Relaxed point defects in Pt2Si (I4/mmm)

Each is one defect in a periodic cell, named by the atoms that it adds and removes. Nearby atoms may have rearranged, and its site needn't be the most stable one. Unless it was free, the lattice is the bulk crystal's, which may come from another functional.

Ag in place of one Si atom (AgPt32Si15), relaxed in r2SCAN:
48
Lattice="0 -7.8905 -5.952 -7.8905 0 -5.952 0 7.8905 -5.952" pbc="T T T"
Pt -7.886 -2.024 -16.18
Pt -5.858 0.003 -16.178
Pt -7.885 2.03 -16.178
Si -5.898 -1.984 -14.825
Si -5.898 1.99 -14.825
Pt -7.885 -1.99 -13.319
Pt -5.891 0.003 -13.319
Pt -7.885 1.997 -13.319
Si -7.885 -4.074 -11.902
Si -7.885 0.003 -11.902
Si -3.809 0.003 -11.902
Si -7.886 4.08 -11.902
Pt -7.885 -1.99 -10.485
Pt -5.891 0.003 -10.486
Pt -7.885 1.997 -10.486
Pt -3.944 -5.907 -10.419
Pt -5.904 -3.946 -10.419
Pt -1.976 -3.939 -10.42
Pt -3.937 -1.979 -10.42
Pt -3.936 1.984 -10.42
Pt -5.904 3.952 -10.42
Pt -2.022 0.003 -10.228
Si -5.898 -1.984 -8.979
Si -5.898 1.99 -8.98
Si -1.982 -1.984 -8.874
Si -1.982 1.99 -8.873
Pt -7.886 -2.024 -7.625
Pt -5.858 0.003 -7.626
Pt -7.885 2.03 -7.626
Pt -3.936 -5.906 -7.433
Pt -5.904 -3.938 -7.433
Pt -1.976 -3.945 -7.433
Pt -3.943 -1.978 -7.433
Pt -1.988 0.003 -7.367
Pt -3.944 1.984 -7.433
Pt -5.904 3.944 -7.433
Pt -1.976 3.951 -7.433
Pt -3.937 5.912 -7.433
Si -3.939 -3.941 -5.95
Ag -7.884 0.004 -5.95
Si -4.072 0.003 -5.95
Si -3.94 3.947 -5.95
Pt -1.976 -3.945 -4.467
Pt -3.943 -1.978 -4.467
Pt -1.988 0.003 -4.533
Si -1.982 -1.984 -3.027
Si -1.982 1.99 -3.027
Pt -2.022 0.003 -1.672
